Relaxed structures: Pm-3m SrMg(100) on Fm-3m CaO(100)

5 cells of SrMg(100) on 8 of CaO(100), with [02-1] along [001]; the film is strained by +2.6% and +2.6% in the plane and −3.0% along its normal. The learned potential PET-MAD placed the film on the substrate, for up to three pairs of terminations. DFT then relaxed up to 6 Å on each side of the interface, with the rest of the substrate held and the rest of the film rigid, and the same atoms of each slab alone.

The interface (64 Ca, 15 Mg, 64 O and 15 Sr atoms), relaxed in r2SCAN+rVV10:
158
Lattice="6.7783 6.7783 0 -6.7783 6.7783 0 0 0 43.2" pbc="T T F"
O -0.001 3.386 6.896
Ca -1.694 5.081 6.865
Ca 1.696 5.081 6.865
O -3.39 6.775 6.896
O -0.001 6.775 6.896
O 3.389 6.775 6.896
Ca -5.083 8.47 6.865
Ca -1.694 8.47 6.865
Ca 1.696 8.47 6.865
Ca 5.085 8.47 6.865
O -3.39 10.165 6.896
O -0.001 10.165 6.896
O 3.389 10.165 6.896
Ca -1.694 11.859 6.865
Ca 1.696 11.859 6.865
O -0.001 13.554 6.896
O -1.695 1.694 9.241
O 1.694 1.694 9.241
Ca -3.388 3.388 9.231
Ca 0.001 3.388 9.231
O -5.085 5.084 9.241
O -1.695 5.084 9.241
O 1.694 5.084 9.241
O 5.083 5.084 9.241
Ca -6.778 6.777 9.231
Ca -3.389 6.777 9.231
Ca 0.001 6.777 9.231
Ca 3.39 6.777 9.231
O -1.695 8.473 9.241
O 1.694 8.473 9.241
Ca -3.388 10.166 9.231
Ca 0.001 10.166 9.231
O 0 0 11.623
Ca -1.695 1.695 11.623
Ca 1.695 1.695 11.623
O -3.389 3.389 11.623
O 0 3.389 11.623
O 3.389 3.389 11.623
Ca -5.084 5.084 11.623
Ca -1.695 5.084 11.623
Ca 1.695 5.084 11.623
Ca 5.084 5.084 11.623
O -3.389 6.778 11.623
O 0 6.778 11.623
O 3.389 6.778 11.623
Ca -1.695 8.473 11.623
Ca 1.695 8.473 11.623
O 0 10.168 11.623
Ca 0 0 14.019
O -1.695 1.695 14.019
O 1.695 1.695 14.019
Ca -3.389 3.389 14.019
Ca 0 3.389 14.019
Ca 3.389 3.389 14.019
O -5.084 5.084 14.019
O -1.695 5.084 14.019
O 1.695 5.084 14.019
O 5.084 5.084 14.019
Ca -3.389 6.778 14.019
Ca 0 6.778 14.019
Ca 3.389 6.778 14.019
O -1.695 8.473 14.019
O 1.695 8.473 14.019
Ca 0 10.168 14.019
O 0 0 16.416
Ca -1.695 1.695 16.416
Ca 1.695 1.695 16.416
O -3.389 3.389 16.416
O 0 3.389 16.416
O 3.389 3.389 16.416
Ca -5.084 5.084 16.416
Ca -1.695 5.084 16.416
Ca 1.695 5.084 16.416
Ca 5.084 5.084 16.416
O -3.389 6.778 16.416
O 0 6.778 16.416
O 3.389 6.778 16.416
Ca -1.695 8.473 16.416
Ca 1.695 8.473 16.416
O 0 10.168 16.416
Ca 0 0 18.812
O -1.695 1.695 18.812
O 1.695 1.695 18.812
Ca -3.389 3.389 18.812
Ca 0 3.389 18.812
Ca 3.389 3.389 18.812
O -5.084 5.084 18.812
O -1.695 5.084 18.812
O 1.695 5.084 18.812
O 5.084 5.084 18.812
Ca -3.389 6.778 18.812
Ca 0 6.778 18.812
Ca 3.389 6.778 18.812
O -1.695 8.473 18.812
O 1.695 8.473 18.812
Ca 0 10.168 18.812
Ca -1.695 1.711 21.224
O -3.387 3.388 21.214
O 0.013 3.355 21.221
O 3.389 3.389 21.214
Ca -1.69 5.079 21.167
Ca 1.698 5.087 21.168
Ca 5.065 5.082 21.222
O -3.422 6.766 21.219
O 0 6.779 21.158
O 3.425 6.791 21.221
O 6.778 6.777 21.249
Ca -5.068 8.475 21.224
Ca -1.698 8.47 21.167
Ca 1.693 8.475 21.168
O -0.013 10.202 21.22
Ca 1.698 11.844 21.222
O -1.682 5.078 23.422
O 1.701 5.097 23.42
O -1.701 8.462 23.425
O 1.683 8.48 23.423
Ca 0 6.783 23.533
Ca 6.774 6.774 23.544
Ca -3.384 3.384 23.608
Ca 3.388 3.389 23.61
Ca 0.028 3.541 23.627
Ca -3.24 6.748 23.614
Ca 3.241 6.804 23.627
Ca -0.027 10.022 23.613
O -1.652 1.745 23.723
O 5.03 5.118 23.72
O -5.032 8.431 23.712
O 1.662 11.808 23.707
Mg -1.484 1.741 25.788
Mg 5.026 5.271 25.786
Mg -5.027 8.26 25.762
Mg 1.505 11.792 25.759
Mg 0.101 6.572 26.857
Sr -1.342 9.439 28.117
Sr -2.728 5.205 28.162
Sr 2.845 8.062 28.208
Sr 1.518 3.865 28.251
Sr 0.056 13.477 28.361
Mg 0.038 6.657 30.167
Mg -1.312 2.631 30.44
Mg 4.135 5.269 30.436
Mg -3.926 8.008 30.429
Mg 1.429 10.692 30.425
Sr 1.431 3.94 32.375
Sr -2.636 5.296 32.375
Sr 2.786 8.007 32.375
Sr -1.281 9.363 32.375
Sr 0.075 13.43 32.375
Mg -1.284 2.581 34.379
Mg 4.139 5.292 34.379
Mg 0.072 6.648 34.379
Mg -3.995 8.004 34.379
Mg 1.428 10.715 34.379
Sr 1.427 3.938 36.41
Sr -2.64 5.293 36.41
Sr 2.783 8.005 36.41
Sr -1.284 9.361 36.41
Sr 0.071 13.428 36.41

The strained slab of Pm-3m SrMg(100) alone (15 Mg and 15 Sr atoms), relaxed in r2SCAN+rVV10:
30
Lattice="6.7783 6.7783 0 -6.7783 6.7783 0 0 0 23.04" pbc="T T F"
Mg -1.28 2.578 6.431
Mg 4.142 5.289 6.431
Mg 0.075 6.645 6.431
Mg -3.992 8 6.431
Mg 1.431 10.712 6.431
Sr 1.43 3.934 8.385
Sr -2.637 5.289 8.385
Sr 2.786 8.001 8.385
Sr -1.281 9.356 8.385
Sr 0.075 13.423 8.385
Mg -1.282 2.578 10.488
Mg 4.141 5.289 10.488
Mg 0.074 6.645 10.488
Mg -3.993 8.001 10.488
Mg 1.43 10.712 10.488
Sr 1.43 3.933 12.476
Sr -2.637 5.289 12.476
Sr 2.786 8.001 12.476
Sr -1.281 9.356 12.476
Sr 0.074 13.423 12.476
Mg -1.285 2.574 14.479
Mg 4.138 5.285 14.479
Mg 0.071 6.641 14.479
Mg -3.996 7.997 14.479
Mg 1.427 10.708 14.479
Sr 1.426 3.931 16.511
Sr -2.641 5.287 16.511
Sr 2.782 7.998 16.511
Sr -1.285 9.354 16.511
Sr 0.07 13.421 16.511

The interface (64 Ca, 15 Mg, 64 O and 15 Sr atoms), relaxed in r2SCAN+rVV10:
158
Lattice="6.7783 6.7783 0 -6.7783 6.7783 0 0 0 43.2" pbc="T T F"
Ca -1.694 5.081 6.824
Ca 1.696 5.081 6.824
Ca -5.083 8.47 6.824
Ca -1.694 8.47 6.824
Ca 1.696 8.47 6.824
Ca 5.085 8.47 6.824
Ca -1.694 11.859 6.824
Ca 1.696 11.859 6.824
O -0.001 3.386 6.855
O -3.39 6.775 6.855
O -0.001 6.775 6.855
O 3.389 6.775 6.855
O -3.39 10.165 6.855
O -0.001 10.165 6.855
O 3.389 10.165 6.855
O -0.001 13.554 6.855
O -1.695 1.694 9.2
O 1.694 1.694 9.2
Ca -3.388 3.388 9.19
Ca 0.001 3.388 9.19
O -5.085 5.084 9.2
O -1.695 5.084 9.2
O 1.694 5.084 9.2
O 5.083 5.084 9.2
Ca -6.778 6.777 9.19
Ca -3.389 6.777 9.19
Ca 0.001 6.777 9.19
Ca 3.39 6.777 9.19
O -1.695 8.473 9.2
O 1.694 8.473 9.2
Ca -3.388 10.166 9.19
Ca 0.001 10.166 9.19
O 0 0 11.582
Ca -1.695 1.695 11.582
Ca 1.695 1.695 11.582
O -3.389 3.389 11.582
O 0 3.389 11.582
O 3.389 3.389 11.582
Ca -5.084 5.084 11.582
Ca -1.695 5.084 11.582
Ca 1.695 5.084 11.582
Ca 5.084 5.084 11.582
O -3.389 6.778 11.582
O 0 6.778 11.582
O 3.389 6.778 11.582
Ca -1.695 8.473 11.582
Ca 1.695 8.473 11.582
O 0 10.168 11.582
Ca 0 0 13.979
O -1.695 1.695 13.979
O 1.695 1.695 13.979
Ca -3.389 3.389 13.979
Ca 0 3.389 13.979
Ca 3.389 3.389 13.979
O -5.084 5.084 13.979
O -1.695 5.084 13.979
O 1.695 5.084 13.979
O 5.084 5.084 13.979
Ca -3.389 6.778 13.979
Ca 0 6.778 13.979
Ca 3.389 6.778 13.979
O -1.695 8.473 13.979
O 1.695 8.473 13.979
Ca 0 10.168 13.979
O 0 0 16.375
Ca -1.695 1.695 16.375
Ca 1.695 1.695 16.375
O -3.389 3.389 16.375
O 0 3.389 16.375
O 3.389 3.389 16.375
Ca -5.084 5.084 16.375
Ca -1.695 5.084 16.375
Ca 1.695 5.084 16.375
Ca 5.084 5.084 16.375
O -3.389 6.778 16.375
O 0 6.778 16.375
O 3.389 6.778 16.375
Ca -1.695 8.473 16.375
Ca 1.695 8.473 16.375
O 0 10.168 16.375
Ca 0 0 18.771
O -1.695 1.695 18.771
O 1.695 1.695 18.771
Ca -3.389 3.389 18.771
Ca 0 3.389 18.771
Ca 3.389 3.389 18.771
O -5.084 5.084 18.771
O -1.695 5.084 18.771
O 1.695 5.084 18.771
O 5.084 5.084 18.771
Ca -3.389 6.778 18.771
Ca 0 6.778 18.771
Ca 3.389 6.778 18.771
O -1.695 8.473 18.771
O 1.695 8.473 18.771
Ca 0 10.168 18.771
Ca 1.674 5.083 21.113
Ca 5.087 5.104 21.113
Ca -5.082 8.454 21.119
Ca -1.675 8.471 21.119
O -3.387 10.167 21.089
O 0.003 0.002 21.167
O -0.033 3.36 21.173
Ca -5.059 5.087 21.207
Ca -1.693 5.058 21.207
O -3.362 6.746 21.177
O -0.003 6.776 21.167
O 3.361 6.81 21.169
Ca 1.688 8.497 21.205
Ca 5.058 8.469 21.205
O 0.032 10.194 21.172
O 3.388 10.167 21.255
Ca 3.396 3.398 23.354
O 1.679 5.033 23.374
O 5.039 5.107 23.373
O -5.028 8.464 23.388
O -1.678 8.521 23.386
Ca -0.001 0.002 23.513
Ca 3.316 6.683 23.54
Ca 0.001 6.774 23.513
Ca 0.095 3.318 23.55
Ca -3.319 6.872 23.56
Ca -0.096 10.239 23.555
O -1.611 5.044 23.715
O -5.055 5.167 23.711
O 5.046 8.383 23.703
O 1.606 8.5 23.697
Ca 3.383 10.16 23.725
Sr -1.01 4.875 26.472
Sr -4.924 5.769 26.487
Sr 4.87 7.714 26.474
Sr 0.933 8.636 26.495
Sr -3.476 10.053 26.795
Mg 2.042 6.048 28.54
Mg -0.742 11.426 28.524
Mg 0.604 2.031 28.579
Mg -2.112 7.399 28.572
Mg 3.369 10.125 28.575
Sr -4.804 6.061 30.64
Sr 4.7 7.388 30.648
Sr 0.624 8.761 30.641
Sr -0.704 4.707 30.651
Sr -3.434 10.118 30.732
Mg 0.632 1.984 32.733
Mg 1.987 6.051 32.733
Mg -2.08 7.406 32.733
Mg 3.343 10.118 32.733
Mg -0.724 11.473 32.733
Sr -0.723 4.695 34.775
Sr -4.79 6.051 34.775
Sr 4.7 7.407 34.775
Sr 0.633 8.762 34.775
Sr -3.434 10.118 34.775
Mg 0.634 1.98 36.674
Mg 1.99 6.047 36.674
Mg -2.077 7.403 36.674
Mg 3.345 10.114 36.674
Mg -0.722 11.47 36.674

The strained slab of Pm-3m SrMg(100) alone (15 Mg and 15 Sr atoms), relaxed in r2SCAN+rVV10:
30
Lattice="6.7783 6.7783 0 -6.7783 6.7783 0 0 0 23.04" pbc="T T F"
Sr -0.725 4.692 6.464
Sr -4.794 6.047 6.467
Sr 4.697 7.402 6.467
Sr 0.633 8.759 6.468
Sr -3.435 10.113 6.466
Mg 0.629 1.981 8.488
Mg 1.986 6.044 8.49
Mg -2.08 7.401 8.489
Mg 3.344 10.115 8.49
Mg -0.726 11.468 8.489
Sr -0.725 4.691 10.552
Sr -4.793 6.046 10.551
Sr 4.697 7.401 10.551
Sr 0.631 8.757 10.551
Sr -3.436 10.111 10.551
Mg 0.629 1.978 12.567
Mg 1.985 6.045 12.567
Mg -2.082 7.401 12.567
Mg 3.341 10.112 12.567
Mg -0.726 11.468 12.567
Sr -0.725 4.689 14.609
Sr -4.792 6.045 14.609
Sr 4.697 7.401 14.609
Sr 0.63 8.756 14.609
Sr -3.437 10.112 14.609
Mg 0.632 1.975 16.507
Mg 1.987 6.042 16.507
Mg -2.08 7.397 16.507
Mg 3.343 10.109 16.507
Mg -0.724 11.464 16.507
